Relaxed structures from a DFT study of interstitial Al at the 90° Shockley partial in Si (Fd-3m)

They can include metastable forms and reference structures, such as a clean host or a free molecule. Learned potentials proposed many of the starting structures, and made any amorphous part.

The defect in the dipole's cell (AlSi576, charge +3), relaxed in r2SCAN:
577
Lattice="18.8602 -18.9094 0.0129 21.0645 18.9094 -0.0214 0 0 15.3992" pbc="T T T"
Si 19.642 -16.148 0.017
Si 21.835 -15.349 0.019
Si 15.071 -12.994 0.012
Si 21.737 -12.989 0.014
Si 17.292 -12.204 0.015
Si 23.924 -12.162 0.013
Si 10.556 -9.848 0.014
Si 17.256 -9.839 0.012
Si 23.898 -9.818 0.01
Si 19.48 -9.06 0.012
Si 19.504 -6.7 0.014
Si 26.127 -6.697 0.003
Si 8.264 -5.884 0.009
Si 15.068 -5.895 0.006
Si 21.728 -5.92 0.011
Si 28.343 -5.936 0.022
Si 21.816 -3.566 0.015
Si 28.391 -3.589 0.032
Si 15.163 -3.529 0.007
Si 3.689 -2.759 0.019
Si 17.434 -2.758 0.008
Si 24.042 -2.796 0.011
Si 17.727 -0.407 0.017
Si 1.09 0.397 0.027
Si 19.962 0.398 -0.001
Si 20.253 2.748 0.009
Si 34.026 2.704 0.006
Si 7.341 2.789 0.003
Si 13.743 2.893 0.019
Si 22.501 3.544 0.009
Si 29.318 3.5 0.042
Si 15.952 3.603 0.009
Si 36.235 3.551 -0.001
Si 16.017 5.939 0.012
Si 22.617 5.904 0.006
Si 29.375 5.906 0.018
Si 18.228 6.707 0.005
Si 24.859 6.68 0.006
Si 31.631 6.666 -0.005
Si 24.896 9.049 0.004
Si 11.644 9.062 -0.008
Si 18.253 9.055 0.006
Si 13.852 9.823 0.025
Si 20.461 9.846 -0.001
Si 27.13 9.83 0.013
Si 20.429 12.205 -0.004
Si 27.108 12.207 0.001
Si 16.032 12.93 -0.011
Si 22.639 12.993 -0.005
Si 22.542 15.354 -0.008
Si 18.119 16.132 -0.012
Si 30.609 -2.861 0.141
Si 3.353 -0.399 0.08
Si 7.632 0.426 0.073
Si 13.832 12.157 0.057
Si 13.346 0.611 0.265
Si 31.205 -0.63 0.652
Si 11.133 0.615 1.258
Si 33.402 -0.611 1.675
Si 11.719 -3.426 1.808
Si 10.577 2.865 1.762
Si 16.327 -16.143 1.939
Si 18.531 -15.344 1.942
Si 18.421 -12.986 1.938
Si 25.024 -12.958 1.924
Si 13.902 -12.251 1.936
Si 20.63 -12.2 1.937
Si 13.892 -9.859 1.929
Si 20.593 -9.841 1.934
Si 27.187 -9.818 1.909
Si 16.131 -9.063 1.939
Si 29.407 -9.094 1.927
Si 9.433 -9.039 1.943
Si 22.802 -9.047 1.936
Si 29.403 -6.773 1.935
Si 16.161 -6.687 1.943
Si 22.826 -6.696 1.935
Si 9.437 -6.636 1.931
Si 18.405 -5.911 1.94
Si 25.043 -5.921 1.929
Si 11.688 -5.825 1.87
Si 25.122 -3.571 1.933
Si 4.839 -3.535 1.948
Si 18.505 -3.546 1.947
Si 33.765 -2.905 1.927
Si 20.752 -2.757 1.94
Si 14.053 -2.702 1.912
Si 20.996 -0.4 1.936
Si 27.568 -0.45 1.873
Si 23.245 0.398 1.913
Si 37.724 0.407 1.915
Si 23.597 2.74 1.929
Si 4.078 2.76 1.934
Si 16.963 2.754 1.94
Si 32.748 3.395 1.918
Si 19.188 3.544 1.937
Si 25.89 3.492 1.934
Si 6.232 3.607 1.906
Si 12.712 3.728 1.923
Si 32.727 5.811 1.917
Si 19.298 5.901 1.932
Si 25.986 5.872 1.918
Si 12.734 6.036 1.933
Si 14.951 6.737 1.936
Si 21.522 6.695 1.931
Si 8.345 6.768 1.864
Si 28.267 9.039 1.939
Si 14.956 9.065 1.947
Si 21.56 9.058 1.928
Si 17.158 9.842 1.931
Si 23.784 9.845 1.926
Si 17.125 12.186 1.929
Si 23.762 12.211 1.923
Si 19.319 12.985 1.922
Si 25.985 13.007 1.927
Si 19.219 15.339 1.915
Si 21.408 16.142 1.915
Si 21.092 18.503 1.925
Si 31.597 -6.007 2.016
Si 27.341 -2.808 1.951
Si 7.064 -2.708 1.956
Si 14.524 -0.374 2.014
Si 4.484 0.413 1.999
Si 16.74 0.399 1.967
Si 30.395 2.649 2.011
Si 28.245 6.642 1.966
Si 31.582 -3.678 2.084
Si 6.794 -0.342 2.108
Si 29.812 0.319 2.308
Si 11.232 -0.344 3.464
Si 34.276 0.348 3.689
Si 9.472 3.682 3.697
Si 26.089 -9.072 3.842
Si 12.776 -9.032 3.846
Si 12.79 -6.634 3.826
Si 10.66 -2.65 3.756
Si 24.283 -0.41 3.832
Si 36.584 -0.415 3.785
Si 1.111 0.405 3.847
Si 26.499 0.38 3.779
Si 33.989 2.71 3.825
Si 13.683 2.782 3.831
Si 36.215 3.537 3.832
Si 9.449 6.007 3.767
Si 24.875 6.682 3.845
Si 24.914 9.06 3.845
Si 20.42 12.194 3.848
Si 27.151 12.254 3.847
Si 22.629 12.983 3.846
Si 22.525 15.343 3.84
Si 18.117 16.145 3.836
Si 19.648 -16.145 3.868
Si 21.838 -15.344 3.87
Si 15.065 -13.006 3.857
Si 21.732 -12.991 3.863
Si 17.289 -12.213 3.86
Si 23.927 -12.196 3.859
Si 10.548 -9.87 3.861
Si 23.887 -9.851 3.858
Si 17.259 -9.846 3.859
Si 19.484 -9.062 3.859
Si 19.515 -6.7 3.86
Si 26.09 -6.744 3.854
Si 28.305 -6.04 3.854
Si 15.049 -5.873 3.866
Si 21.739 -5.908 3.859
Si 8.326 -5.805 3.864
Si 28.326 -3.731 3.865
Si 21.841 -3.551 3.858
Si 34.826 -3.616 3.883
Si 15.12 -3.496 3.874
Si 8.314 -3.39 3.855
Si 3.665 -2.768 3.864
Si 24.067 -2.765 3.854
Si 17.41 -2.747 3.873
Si 3.341 -0.406 3.87
Si 17.703 -0.395 3.935
Si 13.427 0.424 3.906
Si 19.965 0.396 3.894
Si 20.262 2.748 3.862
Si 26.982 2.701 3.88
Si 7.297 2.892 3.857
Si 22.511 3.541 3.856
Si 15.899 3.551 3.86
Si 29.361 5.819 3.907
Si 15.993 5.904 3.862
Si 22.628 5.906 3.852
Si 31.611 6.635 3.851
Si 18.209 6.684 3.855
Si 11.644 6.773 3.854
Si 18.242 9.036 3.852
Si 11.638 9.093 3.861
Si 13.858 9.817 3.876
Si 20.45 9.835 3.853
Si 27.152 9.862 3.857
Si 13.843 12.142 3.907
Si 16.027 12.951 3.861
Si 30.463 -2.871 4.018
Si 29.319 3.415 3.968
Si 7.705 0.602 4.122
Si 29.898 -0.632 4.554
Si 9.907 0.605 5.125
Si 27.683 -0.617 5.525
Si 10.446 2.85 5.63
Si 11.708 -3.438 5.741
Si 33.422 -0.434 5.709
Si 37.709 0.398 5.704
Si 8.358 6.748 5.717
Si 21.111 18.51 5.742
Si 16.3 -16.153 5.783
Si 18.512 -15.356 5.79
Si 18.411 -12.995 5.789
Si 25.022 -12.944 5.798
Si 13.941 -12.205 5.781
Si 20.622 -12.209 5.789
Si 20.584 -9.85 5.787
Si 13.913 -9.829 5.77
Si 27.193 -9.828 5.763
Si 22.793 -9.062 5.781
Si 29.4 -9.063 5.795
Si 9.432 -9.049 5.788
Si 16.148 -9.049 5.782
Si 16.177 -6.681 5.78
Si 22.813 -6.713 5.785
Si 29.396 -6.74 5.803
Si 9.436 -6.648 5.785
Si 31.603 -6 5.839
Si 18.42 -5.908 5.783
Si 25.024 -5.946 5.779
Si 11.681 -5.834 5.764
Si 4.824 -3.552 5.78
Si 25.084 -3.61 5.784
Si 18.527 -3.547 5.784
Si 27.293 -2.899 5.771
Si 20.776 -2.754 5.785
Si 33.708 -2.796 5.78
Si 7.035 -2.71 5.771
Si 14.013 -2.698 5.822
Si 21.06 -0.403 5.797
Si 4.325 0.407 5.822
Si 23.3 0.402 5.783
Si 16.949 2.748 5.789
Si 4.081 2.772 5.782
Si 23.599 2.752 5.784
Si 19.183 3.536 5.783
Si 25.87 3.529 5.785
Si 32.86 3.512 5.781
Si 6.242 3.628 5.801
Si 12.658 3.584 5.757
Si 12.702 5.93 5.766
Si 19.297 5.897 5.78
Si 25.976 5.894 5.778
Si 32.785 5.884 5.772
Si 14.916 6.694 5.785
Si 21.524 6.687 5.777
Si 28.232 6.66 5.805
Si 14.938 9.035 5.798
Si 21.56 9.049 5.775
Si 28.263 9.047 5.783
Si 17.148 9.813 5.776
Si 23.786 9.831 5.772
Si 17.127 12.156 5.772
Si 23.758 12.199 5.768
Si 19.314 12.985 5.77
Si 25.979 12.992 5.77
Si 19.221 15.345 5.764
Si 21.413 16.145 5.765
Si 31.58 -3.677 5.892
Si 6.531 -0.376 5.884
Si 16.576 0.405 5.856
Si 30.639 2.678 5.88
Si 14.257 -0.336 5.953
Si 31.242 0.374 6.17
Si 9.814 -0.376 7.31
Si 26.77 0.337 7.548
Si 10.41 -2.683 7.598
Si 34.525 0.372 7.596
Si 9.467 3.675 7.589
Si 9.44 5.998 7.644
Si 19.643 -16.148 7.715
Si 21.835 -15.349 7.718
Si 15.07 -12.993 7.712
Si 21.737 -12.989 7.714
Si 17.292 -12.202 7.715
Si 23.924 -12.162 7.713
Si 10.55 -9.864 7.715
Si 17.259 -9.835 7.712
Si 23.897 -9.818 7.71
Si 12.785 -9.053 7.697
Si 19.485 -9.053 7.712
Si 26.106 -9.038 7.688
Si 12.813 -6.668 7.675
Si 19.516 -6.69 7.714
Si 26.126 -6.697 7.704
Si 8.264 -5.886 7.709
Si 15.068 -5.898 7.707
Si 21.743 -5.903 7.711
Si 28.339 -5.929 7.723
Si 28.385 -3.583 7.733
Si 34.813 -3.635 7.679
Si 8.188 -3.512 7.699
Si 15.165 -3.531 7.707
Si 21.85 -3.542 7.715
Si 3.689 -2.758 7.718
Si 17.438 -2.758 7.709
Si 24.085 -2.754 7.707
Si 17.737 -0.407 7.718
Si 24.45 -0.411 7.652
Si 36.734 -0.411 7.658
Si 1.093 0.398 7.726
Si 19.977 0.395 7.703
Si 20.26 2.746 7.71
Si 27.025 2.696 7.669
Si 34.017 2.705 7.708
Si 7.341 2.789 7.702
Si 13.742 2.893 7.718
Si 29.332 3.436 7.738
Si 22.509 3.541 7.709
Si 15.95 3.604 7.71
Si 36.229 3.551 7.7
Si 29.365 5.831 7.718
Si 16.016 5.941 7.711
Si 22.621 5.902 7.706
Si 31.611 6.645 7.696
Si 11.646 6.742 7.685
Si 18.228 6.707 7.704
Si 24.864 6.678 7.705
Si 24.898 9.046 7.702
Si 11.641 9.066 7.693
Si 18.253 9.054 7.704
Si 13.851 9.823 7.723
Si 20.461 9.846 7.699
Si 27.133 9.824 7.711
Si 20.429 12.205 7.695
Si 27.109 12.202 7.7
Si 16.026 12.938 7.686
Si 22.64 12.992 7.694
Si 22.543 15.353 7.69
Si 18.112 16.133 7.685
Si 30.599 -2.853 7.85
Si 3.355 -0.399 7.779
Si 7.632 0.426 7.773
Si 13.829 12.156 7.752
Si 13.343 0.612 7.966
Si 31.149 -0.612 8.352
Si 11.131 0.615 8.958
Si 33.352 -0.611 9.355
Si 11.719 -3.427 9.507
Si 10.576 2.866 9.462
Si 16.328 -16.144 9.635
Si 18.532 -15.344 9.64
Si 18.422 -12.985 9.637
Si 25.023 -12.958 9.624
Si 13.899 -12.252 9.635
Si 20.631 -12.197 9.636
Si 13.893 -9.86 9.629
Si 20.596 -9.838 9.634
Si 27.186 -9.817 9.61
Si 16.131 -9.062 9.639
Si 29.404 -9.09 9.629
Si 9.433 -9.041 9.641
Si 22.805 -9.042 9.635
Si 29.398 -6.768 9.637
Si 16.164 -6.685 9.642
Si 22.833 -6.689 9.635
Si 9.437 -6.637 9.63
Si 18.41 -5.908 9.639
Si 25.049 -5.908 9.629
Si 11.687 -5.825 9.569
Si 25.141 -3.555 9.634
Si 4.839 -3.536 9.647
Si 18.516 -3.542 9.645
Si 33.757 -2.9 9.622
Si 20.767 -2.753 9.636
Si 14.053 -2.703 9.61
Si 21.049 -0.4 9.623
Si 27.618 -0.425 9.594
Si 23.324 0.389 9.579
Si 37.725 0.407 9.604
Si 23.621 2.74 9.623
Si 4.078 2.76 9.633
Si 16.965 2.755 9.638
Si 32.738 3.39 9.624
Si 19.19 3.543 9.634
Si 25.911 3.497 9.613
Si 6.233 3.607 9.605
Si 12.711 3.729 9.623
Si 32.724 5.805 9.617
Si 19.3 5.9 9.631
Si 25.991 5.872 9.621
Si 12.734 6.036 9.633
Si 14.95 6.737 9.635
Si 21.524 6.694 9.629
Si 8.344 6.768 9.565
Si 28.271 9.03 9.636
Si 14.955 9.065 9.644
Si 21.561 9.056 9.627
Si 17.158 9.841 9.627
Si 23.785 9.843 9.624
Si 17.125 12.185 9.621
Si 23.762 12.21 9.622
Si 19.319 12.986 9.62
Si 25.985 13.006 9.624
Si 19.218 15.339 9.609
Si 21.408 16.142 9.612
Si 21.093 18.502 9.62
Si 31.597 -6.018 9.715
Si 27.358 -2.78 9.661
Si 7.063 -2.709 9.656
Si 14.524 -0.374 9.71
Si 4.485 0.412 9.699
Si 16.74 0.399 9.662
Si 30.391 2.653 9.724
Si 28.253 6.631 9.656
Si 31.584 -3.695 9.773
Si 6.795 -0.343 9.807
Si 29.82 0.348 10.004
Si 11.232 -0.344 11.163
Si 34.284 0.343 11.354
Si 9.471 3.682 11.398
Si 26.091 -9.066 11.542
Si 12.777 -9.03 11.545
Si 12.791 -6.632 11.524
Si 10.66 -2.65 11.454
Si 24.305 -0.407 11.542
Si 36.589 -0.415 11.475
Si 1.11 0.405 11.544
Si 26.522 0.386 11.49
Si 33.996 2.704 11.517
Si 13.684 2.781 11.529
Si 22.517 3.538 11.545
Si 36.219 3.534 11.53
Si 22.631 5.904 11.55
Si 9.449 6.007 11.467
Si 31.612 6.639 11.549
Si 24.876 6.684 11.542
Si 18.242 9.036 11.55
Si 24.914 9.061 11.545
Si 27.151 9.863 11.55
Si 20.42 12.194 11.546
Si 27.151 12.254 11.544
Si 22.629 12.983 11.544
Si 22.525 15.342 11.538
Si 18.121 16.145 11.532
Si 19.649 -16.144 11.566
Si 21.839 -15.343 11.569
Si 15.066 -13.008 11.554
Si 21.733 -12.989 11.562
Si 17.289 -12.212 11.559
Si 23.928 -12.194 11.558
Si 10.55 -9.867 11.561
Si 17.261 -9.846 11.558
Si 23.889 -9.848 11.557
Si 19.485 -9.061 11.558
Si 19.518 -6.699 11.559
Si 26.092 -6.736 11.555
Si 28.306 -6.027 11.56
Si 15.051 -5.872 11.564
Si 21.742 -5.906 11.558
Si 8.326 -5.804 11.562
Si 28.332 -3.714 11.573
Si 34.833 -3.625 11.564
Si 15.122 -3.495 11.571
Si 21.846 -3.549 11.558
Si 8.314 -3.39 11.554
Si 3.664 -2.768 11.563
Si 24.074 -2.759 11.554
Si 17.412 -2.746 11.567
Si 3.34 -0.407 11.569
Si 17.711 -0.395 11.623
Si 13.427 0.424 11.603
Si 19.978 0.394 11.57
Si 20.267 2.747 11.557
Si 26.984 2.709 11.573
Si 7.296 2.891 11.557
Si 15.9 3.552 11.558
Si 29.363 5.831 11.612
Si 15.993 5.905 11.56
Si 18.21 6.684 11.553
Si 11.644 6.772 11.553
Si 11.638 9.092 11.559
Si 13.86 9.812 11.577
Si 20.451 9.835 11.551
Si 13.846 12.135 11.605
Si 16.031 12.944 11.556
Si 30.483 -2.883 11.711
Si 29.318 3.432 11.666
Si 7.705 0.602 11.822
Si 29.96 -0.629 12.197
Si 9.907 0.604 12.825
Si 27.711 -0.574 13.257
Si 10.447 2.849 13.33
Si 11.709 -3.435 13.439
Si 33.507 -0.468 13.391
Si 37.709 0.398 13.4
Si 8.359 6.748 13.416
Si 21.111 18.51 13.441
Si 16.305 -16.153 13.481
Si 18.515 -15.355 13.489
Si 18.412 -12.994 13.488
Si 25.022 -12.944 13.497
Si 13.945 -12.205 13.48
Si 20.623 -12.207 13.488
Si 13.914 -9.828 13.468
Si 20.586 -9.848 13.486
Si 27.194 -9.828 13.462
Si 22.796 -9.057 13.481
Si 29.402 -9.065 13.494
Si 9.432 -9.044 13.486
Si 16.148 -9.049 13.48
Si 16.175 -6.681 13.478
Si 22.816 -6.708 13.486
Si 29.4 -6.742 13.501
Si 9.436 -6.644 13.484
Si 31.609 -6.008 13.54
Si 18.418 -5.909 13.481
Si 25.029 -5.934 13.48
Si 11.682 -5.832 13.462
Si 4.823 -3.551 13.479
Si 25.091 -3.593 13.487
Si 18.522 -3.548 13.481
Si 27.306 -2.873 13.486
Si 20.768 -2.757 13.48
Si 33.733 -2.825 13.474
Si 7.034 -2.709 13.47
Si 14.015 -2.697 13.519
Si 21.037 -0.403 13.489
Si 4.323 0.407 13.521
Si 16.58 0.405 13.547
Si 23.266 0.402 13.467
Si 16.951 2.748 13.486
Si 23.588 2.749 13.484
Si 4.08 2.772 13.482
Si 19.185 3.537 13.477
Si 25.857 3.534 13.467
Si 32.88 3.514 13.478
Si 6.241 3.629 13.501
Si 12.659 3.583 13.456
Si 12.703 5.928 13.464
Si 19.296 5.898 13.478
Si 25.974 5.901 13.481
Si 32.788 5.89 13.469
Si 14.917 6.693 13.485
Si 21.523 6.686 13.474
Si 28.226 6.68 13.498
Si 14.94 9.034 13.499
Si 21.56 9.05 13.474
Si 28.258 9.062 13.482
Si 17.15 9.811 13.475
Si 23.785 9.833 13.471
Si 17.129 12.153 13.47
Si 23.757 12.2 13.467
Si 19.315 12.984 13.469
Si 25.979 12.992 13.468
Si 19.222 15.344 13.461
Si 21.414 16.145 13.464
Si 31.595 -3.685 13.585
Si 6.53 -0.376 13.584
Si 14.26 -0.335 13.649
Si 30.639 2.694 13.574
Si 31.335 0.363 13.812
Si 9.814 -0.376 15.01
Al 29.101 0.848 15.164
Si 10.411 -2.683 15.297
Si 26.566 0.308 15.253
Si 34.544 0.374 15.298
Si 9.467 3.674 15.288
Si 9.441 5.997 15.343
Si 12.79 -9.045 15.396
Si 26.107 -9.038 15.386
Si 12.815 -6.662 15.374
Si 34.824 -3.645 15.385
Si 8.188 -3.511 15.398
Si 24.279 -0.457 15.384
Si 36.749 -0.412 15.362
Si 26.987 2.714 15.37
Si 11.647 6.74 15.384
